Relaxed structures: P21/m Bi2In4S9(001) on Fm-3m CeO2(110)

1 cell of Bi2In4S9(001) on 2 of CeO2(110), with [010] along [1-10]; the film is strained by −2.3% and −2.5% in the plane and +2.2% along its normal. The learned potential PET-MAD placed the film on the substrate, for up to three pairs of terminations. DFT then relaxed up to 6 Å on each side of the interface, with the rest of the substrate held and the rest of the film rigid, and the same atoms of each slab alone.

The strained slab of P21/m Bi2In4S9(001) alone (8 Bi, 16 In and 36 S atoms), relaxed in r2SCAN+rVV10:
60
Lattice="3.8341 0 0 0 10.8444 0 0 0 44.8" pbc="T T F"
S 0.635 2.035 6.483
Bi 1.965 7.669 6.934
S 3.811 9.51 7.203
In 2.541 3.144 7.409
S 3.752 5.48 7.505
S 1.899 7.616 9.474
In 0.032 9.584 9.816
S 1.956 0.396 9.872
S 1.951 3.653 9.874
Bi 0.015 5.504 10.127
In 1.943 1.627 11.985
S 0.028 8.482 12.094
S 0.027 2.928 12.812
S 1.943 5.901 13.7
In 1.945 8.491 13.746
S 1.944 0.181 14.119
In 0.027 1.595 15.189
Bi 0.026 5.638 15.547
S 0.026 8.256 15.671
S 1.944 3.129 16.065
S 0.026 0.467 17.509
S 1.945 6.183 17.899
Bi 1.945 8.806 18.032
In 1.944 2.004 18.382
S 0.028 3.412 19.46
In 0.029 5.943 19.827
S 0.028 8.533 19.873
S 1.945 0.664 20.755
S 1.946 5.965 21.482
In 0.028 1.953 21.593
Bi 1.946 8.84 23.335
S 0.028 3.18 23.696
S 0.027 10.661 23.728
In 1.946 4.851 23.75
S 0.031 6.774 24.167
S 1.943 8.855 25.962
S 1.944 1.599 26.427
S 1.944 4.958 26.393
In 0.025 10.771 26.375
Bi 0.029 6.777 26.79
In 1.943 2.812 28.54
S 0.028 9.667 28.649
S 0.027 4.113 29.367
S 1.943 7.086 30.256
In 1.945 9.676 30.301
S 1.944 1.366 30.674
In 0.027 2.78 31.745
Bi 0.026 6.823 32.102
S 0.026 9.441 32.226
S 1.944 4.314 32.62
S 0.11 1.662 34.19
S 1.908 7.404 34.4
Bi 1.866 9.95 34.576
In 2.05 3.21 34.944
S 0.04 4.889 35.475
S 3.747 9.673 36.467
In 3.252 7.183 36.604
In 0.556 4.205 37.84
S 2.434 2.664 37.852
S 1.297 6.583 38.273

The interface (8 Bi, 20 Ce, 16 In, 40 O and 36 S atoms), relaxed in r2SCAN+rVV10:
120
Lattice="3.8341 0 0 0 10.8444 0 0 0 64" pbc="T T F"
O 0 1.415 6.507
O 3.826 3.987 6.511
O 0 6.837 6.507
O 3.826 9.41 6.511
Ce 1.918 2.706 6.635
Ce 1.918 8.128 6.635
Ce 0.001 5.419 8.271
Ce 0.001 10.841 8.271
O 1.92 1.36 8.382
O 1.917 4.057 8.382
O 1.92 6.782 8.382
O 1.917 9.479 8.382
O 0.001 1.354 10.299
Ce 1.918 2.711 10.343
O 3.833 4.06 10.297
O 0.001 6.776 10.299
Ce 1.918 8.133 10.343
O 3.833 9.482 10.297
Ce 0 0 12.207
O 1.917 1.355 12.207
O 1.917 4.067 12.207
Ce 0 5.422 12.207
O 1.917 6.778 12.207
O 1.917 9.489 12.207
O 0 1.355 14.124
Ce 1.917 2.711 14.124
O 0 4.067 14.124
O 0 6.778 14.124
Ce 1.917 8.133 14.124
O 0 9.489 14.124
Ce 0 0 16.041
O 1.917 1.355 16.041
O 1.917 4.067 16.041
Ce 0 5.422 16.041
O 1.917 6.778 16.041
O 1.917 9.489 16.041
O 0 1.355 17.958
Ce 1.917 2.711 17.958
O 0 4.067 17.958
O 0 6.778 17.958
Ce 1.917 8.133 17.958
O 0 9.489 17.958
O 1.916 4.068 19.843
Ce 0 5.426 19.826
Ce 0.001 0.007 19.879
O 1.917 1.34 19.87
O 1.918 6.79 19.863
O 1.919 9.49 19.924
O 3.831 4.076 21.722
O 0.003 6.804 21.736
O 3.832 1.369 21.789
Ce 1.915 2.723 21.828
Ce 1.921 8.114 21.869
O 0.006 9.528 21.929
Ce 0 5.417 23.513
O 1.921 6.704 23.528
O 1.915 1.225 23.623
O 1.911 4.136 23.569
Ce 0.001 0.074 23.661
O 1.932 9.463 24.055
S 0.022 6.973 26.037
In 1.936 8.789 26.093
S 2.001 2.981 26.428
S 0.029 10.481 26.69
Bi 1.98 5.359 27.634
In 0.091 2.023 27.885
S 1.873 8.161 28.883
S 0.062 4.353 29.212
S 2.041 1.013 29.483
In 3.777 9.594 29.594
Bi 1.983 4.864 31.692
In 1.984 0.875 32.107
S 0.064 6.685 32.085
S 0.065 10.048 32.053
S 0.068 2.798 32.524
S 1.98 4.88 34.319
In 0.062 6.795 34.732
S 1.981 0.982 34.75
S 1.981 8.467 34.784
Bi 0.066 2.801 35.147
In 1.98 9.681 36.897
S 0.065 5.691 37.006
S 0.064 0.137 37.724
S 1.98 3.11 38.612
In 1.983 5.7 38.658
S 1.981 8.234 39.031
In 0.064 9.648 40.102
Bi 0.064 2.847 40.459
S 0.063 5.465 40.583
S 1.982 0.338 40.977
S 0.063 8.521 42.422
S 1.982 3.392 42.812
Bi 1.982 6.016 42.944
In 1.982 10.057 43.294
S 0.066 0.622 44.372
In 0.067 3.152 44.739
S 0.065 5.742 44.786
S 1.982 8.718 45.668
S 1.983 3.174 46.394
In 0.065 10.007 46.505
Bi 1.983 6.049 48.247
S 0.065 0.389 48.608
S 0.064 7.87 48.64
In 1.984 2.06 48.662
S 0.068 3.983 49.079
S 1.98 6.064 50.874
S 1.981 2.167 51.306
In 0.062 7.98 51.287
S 1.981 9.652 51.339
Bi 0.066 3.986 51.702
In 1.979 10.117 53.787
S 0.066 7.775 53.852
S 0.063 0.889 54.196
S 1.986 4.467 54.346
In 1.984 6.875 55.461
Bi 0.067 3.675 56.035
S 1.98 9.365 56.357
In 0.064 0.276 56.675
S 0.067 6.079 57.048
S 1.983 1.762 57.562

The strained slab of P21/m Bi2In4S9(001) alone (8 Bi, 16 In and 36 S atoms), relaxed in r2SCAN+rVV10:
60
Lattice="3.8341 0 0 0 10.8444 0 0 0 44.8" pbc="T T F"
S 0.073 7.103 6.534
S 2.004 2.785 7.051
In 1.99 8.588 7.418
S 0.075 10.344 7.738
Bi 2.003 5.187 8.063
In 0.086 1.987 8.639
S 0.083 4.394 9.748
S 1.99 7.972 9.898
S 2.002 1.091 10.251
In 0.074 9.592 10.305
Bi 1.997 4.864 12.395
In 1.998 0.875 12.811
S 0.078 6.685 12.788
S 0.079 10.048 12.757
S 0.082 2.798 13.227
S 1.994 4.879 15.023
In 0.076 6.795 15.435
S 1.995 0.981 15.454
S 1.995 8.467 15.488
Bi 0.08 2.801 15.85
In 1.994 9.68 17.601
S 0.079 5.691 17.71
S 0.078 0.136 18.427
S 1.994 3.109 19.316
In 1.997 5.7 19.361
S 1.995 8.234 19.735
In 0.078 9.648 20.805
Bi 0.077 2.847 21.163
S 0.077 5.465 21.286
S 1.995 0.338 21.681
S 0.077 8.52 23.125
S 1.996 3.392 23.515
Bi 1.996 6.015 23.647
In 1.995 10.057 23.997
S 0.079 0.621 25.076
In 0.08 3.151 25.443
S 0.079 5.742 25.489
S 1.996 8.718 26.371
S 1.997 3.173 27.098
In 0.079 10.006 27.209
Bi 1.997 6.049 28.951
S 0.079 0.388 29.312
S 0.078 7.87 29.344
In 1.998 2.06 29.366
S 0.082 3.983 29.783
S 1.994 6.064 31.578
S 1.995 2.166 32.009
In 0.076 7.98 31.99
S 1.995 9.652 32.043
Bi 0.08 3.986 32.405
In 1.993 10.116 34.49
S 0.08 7.775 34.555
S 0.077 0.889 34.899
S 2 4.467 35.05
In 1.998 6.875 36.164
Bi 0.081 3.675 36.739
S 1.994 9.365 37.061
In 0.077 0.275 37.379
S 0.081 6.079 37.752
S 1.997 1.761 38.266

The interface (8 Bi, 20 Ce, 16 In, 40 O and 36 S atoms), relaxed in r2SCAN+rVV10:
120
Lattice="3.8341 0 0 0 10.8444 0 0 0 71.68" pbc="T T F"
O 0 1.415 7.444
O 3.826 3.987 7.448
O 0 6.837 7.444
O 3.826 9.41 7.448
Ce 1.918 2.706 7.572
Ce 1.918 8.128 7.572
Ce 0.001 5.419 9.208
Ce 0.001 10.841 9.208
O 1.92 1.36 9.319
O 1.917 4.057 9.319
O 1.92 6.782 9.319
O 1.917 9.479 9.319
O 0.001 1.354 11.236
O 3.833 4.06 11.235
O 0.001 6.776 11.236
O 3.833 9.482 11.235
Ce 1.918 2.711 11.28
Ce 1.918 8.133 11.28
Ce 0 0 13.144
O 1.917 1.355 13.144
O 1.917 4.067 13.144
Ce 0 5.422 13.144
O 1.917 6.778 13.144
O 1.917 9.489 13.144
O 0 1.355 15.061
Ce 1.917 2.711 15.061
O 0 4.067 15.061
O 0 6.778 15.061
Ce 1.917 8.133 15.061
O 0 9.489 15.061
Ce 0 0 16.978
O 1.917 1.355 16.978
O 1.917 4.067 16.978
Ce 0 5.422 16.978
O 1.917 6.778 16.978
O 1.917 9.489 16.978
O 0 1.355 18.895
Ce 1.917 2.711 18.895
O 0 4.067 18.895
O 0 6.778 18.895
Ce 1.917 8.133 18.895
O 0 9.489 18.895
O 1.917 1.348 20.8
O 1.917 4.075 20.803
Ce 0 5.428 20.779
O 1.917 6.781 20.828
O 1.917 9.482 20.826
Ce 0 10.842 20.786
O 0.001 1.378 22.694
O 0.001 4.085 22.712
Ce 1.918 2.712 22.772
O 0 6.77 22.764
Ce 1.917 8.143 22.815
O 0.001 9.503 22.751
Ce 0.002 0.067 24.52
Ce 0.001 5.382 24.493
O 1.918 1.292 24.556
O 1.918 4.145 24.575
O 1.916 6.729 24.7
O 1.919 9.526 24.663
Bi 1.923 8.454 26.952
S 0.006 10.174 27.394
S 1.927 7.481 29.376
In 0.013 8.87 30.563
S 1.932 10.64 30.592
S 0.017 7.59 32.669
In 1.936 0.82 32.785
S 0.019 2.182 33.471
In 1.934 7.637 34.342
S 1.936 5.075 34.385
S 1.936 10.172 34.816
In 0.019 0.812 35.844
Bi 0.019 4.856 36.202
S 0.018 7.474 36.325
S 1.937 2.347 36.72
S 0.018 10.53 38.164
S 1.937 5.401 38.554
Bi 1.937 8.024 38.686
In 1.937 1.222 39.037
S 0.021 2.63 40.115
In 0.022 5.161 40.482
S 0.02 7.751 40.528
S 1.937 10.727 41.41
S 1.938 5.183 42.137
In 0.02 1.171 42.248
Bi 1.938 8.058 43.99
S 0.02 2.398 44.351
In 1.939 4.069 44.405
S 0.019 9.879 44.383
S 0.024 5.992 44.822
S 1.935 8.073 46.617
S 1.936 4.175 47.048
In 0.018 9.989 47.029
S 1.936 0.817 47.082
Bi 0.021 5.995 47.444
In 1.936 2.03 49.195
S 0.02 8.885 49.304
S 0.019 3.33 50.022
S 1.936 6.303 50.91
In 1.938 8.894 50.956
S 1.936 0.584 51.329
In 0.019 1.998 52.4
Bi 0.019 6.041 52.757
S 0.018 8.659 52.881
S 1.937 3.532 53.275
S 0.018 0.87 54.72
S 1.937 6.586 55.109
Bi 1.937 9.209 55.242
In 1.937 2.407 55.592
S 0.021 3.815 56.67
In 0.022 6.377 57.081
S 0.018 8.941 57.055
S 1.938 0.973 57.978
In 0.02 2.313 58.688
S 1.939 6.384 58.752
S 0.011 3.37 60.866
In 1.929 5.111 60.881
S 0.018 6.708 61.878
S 1.935 4.209 63.885
Bi 0.017 5.881 64.241

The strained slab of P21/m Bi2In4S9(001) alone (8 Bi, 16 In and 36 S atoms), relaxed in r2SCAN+rVV10:
60
Lattice="3.8341 0 0 0 10.8444 0 0 0 50.4" pbc="T T F"
Bi 1.933 8.149 6.676
S 0.016 9.836 6.958
S 1.933 7.337 9.034
In 0.019 8.917 10.072
S 1.937 10.654 10.057
S 0.022 7.63 12.166
In 1.941 0.819 12.273
S 0.024 2.186 12.937
S 1.941 5.084 13.865
In 1.94 7.639 13.85
S 1.941 10.181 14.302
In 0.025 0.821 15.331
Bi 0.024 4.864 15.688
S 0.024 7.482 15.812
S 1.942 2.355 16.206
S 0.024 10.538 17.651
S 1.943 5.409 18.041
Bi 1.943 8.032 18.173
In 1.942 1.23 18.523
S 0.026 2.638 19.601
In 0.027 5.169 19.969
S 0.026 7.759 20.015
S 1.943 10.735 20.897
S 1.944 5.191 21.624
In 0.026 1.179 21.735
Bi 1.944 8.066 23.476
S 0.026 2.406 23.838
In 1.945 4.077 23.892
S 0.025 9.887 23.87
S 0.029 6 24.309
S 1.941 8.081 26.104
S 1.942 4.184 26.535
In 0.023 9.997 26.516
S 1.942 0.825 26.569
Bi 0.027 6.003 26.931
In 1.941 2.038 28.682
S 0.026 8.893 28.791
S 0.025 3.339 29.508
S 1.941 6.312 30.397
In 1.943 8.902 30.443
S 1.942 0.592 30.816
In 0.025 2.006 31.886
Bi 0.024 6.049 32.244
S 0.024 8.667 32.367
S 1.942 3.54 32.762
S 0.024 0.878 34.206
S 1.943 6.594 34.596
Bi 1.943 9.217 34.728
In 1.942 2.415 35.078
S 0.026 3.823 36.157
S 0.024 8.949 36.542
In 0.028 6.385 36.568
S 1.943 0.981 37.465
In 0.026 2.321 38.174
S 1.945 6.392 38.239
S 0.017 3.378 40.353
In 1.935 5.119 40.367
S 0.024 6.717 41.365
S 1.94 4.217 43.371
Bi 0.022 5.89 43.727
